Relaxed structures: P63/mmc MnSb(10-10) on P42/mmc PtS(101)

3 cells of MnSb(10-10) on 3 of PtS(101), with [1-21-3] along [10-1]; the film is strained by +3.7% and −0.7% in the plane and −1.6% along its normal. The learned potential PET-MAD placed the film on the substrate, for up to three pairs of terminations. DFT then relaxed up to 6 Å on each side of the interface, with the rest of the substrate held and the rest of the film rigid, and the same atoms of each slab alone.

The interface (24 Mn, 48 Pt, 48 S and 24 Sb atoms), relaxed in r2SCAN+rVV10:
144
Lattice="0 7.0396 0 -10.4293 0 0 0 0 50.4" pbc="T T F"
S -6.953 3.448 6.923
S -3.477 3.448 6.923
S -0.001 3.448 6.923
Pt -8.692 2.14 7.714
Pt -5.215 2.14 7.714
Pt -1.739 2.14 7.714
Pt -10.427 5.553 7.73
Pt -6.95 5.553 7.73
Pt -3.474 5.553 7.73
S -6.952 0.762 8.379
S -3.476 0.762 8.379
S 0.001 0.762 8.379
S -10.428 5.122 9.934
S -6.951 5.122 9.934
S -3.475 5.122 9.934
Pt -8.689 3.781 10.648
Pt -5.213 3.781 10.648
Pt -1.736 3.781 10.648
Pt -6.953 0.27 10.652
Pt -3.476 0.27 10.652
Pt 0 0.27 10.652
S -10.428 2.452 11.41
S -6.951 2.452 11.41
S -3.475 2.452 11.41
S -6.953 6.826 12.915
S -3.476 6.826 12.915
S 0 6.826 12.915
Pt -6.953 1.975 13.671
Pt -3.476 1.975 13.671
Pt 0 1.975 13.671
Pt -8.691 5.495 13.671
Pt -5.215 5.495 13.671
Pt -1.738 5.495 13.671
S -6.953 4.164 14.427
S -3.476 4.164 14.427
S 0 4.164 14.427
S -6.953 1.503 15.938
S -3.476 1.503 15.938
S 0 1.503 15.938
Pt -8.691 0.172 16.694
Pt -5.215 0.172 16.694
Pt -1.738 0.172 16.694
Pt -6.953 3.692 16.694
Pt -3.476 3.692 16.694
Pt 0 3.692 16.694
S -6.953 5.881 17.45
S -3.476 5.881 17.45
S 0 5.881 17.45
S -6.953 3.22 18.961
S -3.476 3.22 18.961
S 0 3.22 18.961
Pt -8.691 1.889 19.717
Pt -5.215 1.889 19.717
Pt -1.738 1.889 19.717
Pt -6.953 5.409 19.717
Pt -3.476 5.409 19.717
Pt 0 5.409 19.717
S -6.953 0.558 20.472
S -3.476 0.558 20.472
S 0 0.558 20.472
S -6.953 4.937 21.984
S -3.476 4.937 21.984
S 0 4.937 21.984
Pt -6.953 0.086 22.74
Pt -3.476 0.086 22.74
Pt 0 0.086 22.74
Pt -8.691 3.606 22.74
Pt -5.215 3.606 22.74
Pt -1.738 3.606 22.74
S -6.953 2.275 23.495
S -3.476 2.275 23.495
S 0 2.275 23.495
S -6.964 6.619 24.998
S -3.529 6.634 24.991
S -0.023 6.619 24.99
Pt -0.088 1.783 25.712
Pt -5.244 5.261 25.734
Pt -1.776 5.293 25.7
Pt -6.928 1.739 25.841
Pt -3.541 1.793 25.762
Pt -8.707 5.28 25.795
S -3.49 3.973 26.522
S -0.068 3.955 26.476
S -6.942 3.925 26.616
S -0.178 1.245 27.897
S -6.971 0.773 27.985
S -3.61 1.268 27.997
Pt -8.791 6.493 28.387
Pt -1.853 6.915 28.608
Pt -0.51 3.337 28.774
Pt -5.168 6.654 28.791
Pt -3.42 3.385 28.986
Sb -5.973 4.164 29.386
S -0.242 5.54 29.38
S -3.342 5.576 29.742
S -8.719 3.211 29.999
Pt -6.735 1.728 30.298
Sb -1.612 2.243 30.883
Sb -8.484 6.794 30.905
Mn -4.348 2.192 31.391
Mn -5.721 6.486 31.433
Mn -0.781 6.767 31.604
Mn -7.802 4.395 31.83
Mn -2.662 4.567 31.82
Mn -9.445 2.107 31.925
Sb -3.391 6.941 32.907
Sb -6.82 2.152 32.962
Sb -0.024 4.451 32.962
Sb -6.806 5.659 34.037
Sb -3.468 3.289 34.076
Sb -10.378 0.936 34.179
Mn -7.739 0.94 35.255
Mn -2.558 0.976 35.289
Mn -6.002 3.328 35.307
Mn -0.825 3.31 35.302
Mn -9.456 5.639 35.28
Mn -4.253 5.657 35.269
Sb -5.141 0.958 36.461
Sb -8.618 3.304 36.461
Sb -1.665 5.651 36.461
Sb -1.665 2.131 37.632
Sb -5.141 4.477 37.632
Sb -8.618 6.824 37.632
Mn -9.487 2.131 38.803
Mn -4.272 2.131 38.803
Mn -7.749 4.477 38.803
Mn -2.534 4.477 38.803
Mn -6.011 6.824 38.803
Mn -0.796 6.824 38.803
Sb -6.88 2.131 39.974
Sb -10.356 4.477 39.974
Sb -3.403 6.824 39.974
Sb -10.356 0.958 41.145
Sb -3.403 3.304 41.145
Sb -6.88 5.651 41.145
Mn -7.749 0.958 42.317
Mn -2.534 0.958 42.317
Mn -6.011 3.304 42.317
Mn -0.796 3.304 42.317
Mn -9.487 5.651 42.317
Mn -4.272 5.651 42.317
Sb -5.141 0.958 43.488
Sb -8.618 3.304 43.488
Sb -1.665 5.651 43.488

The strained slab of P63/mmc MnSb(10-10) alone (24 Mn and 24 Sb atoms), relaxed in r2SCAN+rVV10:
48
Lattice="0 7.0396 0 -10.4293 0 0 0 0 25.92" pbc="T T F"
Sb -1.762 1.769 6.564
Sb -5.238 4.115 6.564
Sb -8.715 6.462 6.564
Mn -9.619 1.711 7.757
Mn -4.334 1.827 7.756
Mn -2.666 4.057 7.757
Mn -7.81 4.173 7.756
Mn -6.143 6.404 7.757
Mn -0.857 6.52 7.756
Sb -6.977 1.769 8.757
Sb -0.024 4.115 8.757
Sb -3.5 6.462 8.757
Sb -0.024 0.595 10.149
Sb -3.501 2.942 10.149
Sb -6.977 5.288 10.149
Mn -7.84 0.612 11.199
Mn -2.638 0.579 11.2
Mn -6.114 2.926 11.2
Mn -0.887 2.958 11.199
Mn -9.59 5.272 11.2
Mn -4.363 5.304 11.2
Sb -5.239 0.595 12.374
Sb -8.715 2.942 12.374
Sb -1.762 5.288 12.374
Sb -1.762 1.769 13.546
Sb -5.239 4.115 13.546
Sb -8.715 6.462 13.546
Mn -9.584 1.769 14.717
Mn -4.37 1.769 14.717
Mn -7.846 4.115 14.717
Mn -2.631 4.115 14.717
Mn -6.108 6.462 14.717
Mn -0.893 6.462 14.717
Sb -6.977 1.769 15.888
Sb -0.024 4.115 15.888
Sb -3.5 6.462 15.888
Sb -0.024 0.595 17.059
Sb -3.5 2.942 17.059
Sb -6.977 5.288 17.059
Mn -7.846 0.595 18.23
Mn -2.631 0.595 18.23
Mn -6.108 2.942 18.23
Mn -0.893 2.942 18.23
Mn -9.584 5.288 18.23
Mn -4.37 5.288 18.23
Sb -5.239 0.595 19.401
Sb -8.715 2.942 19.401
Sb -1.762 5.288 19.401
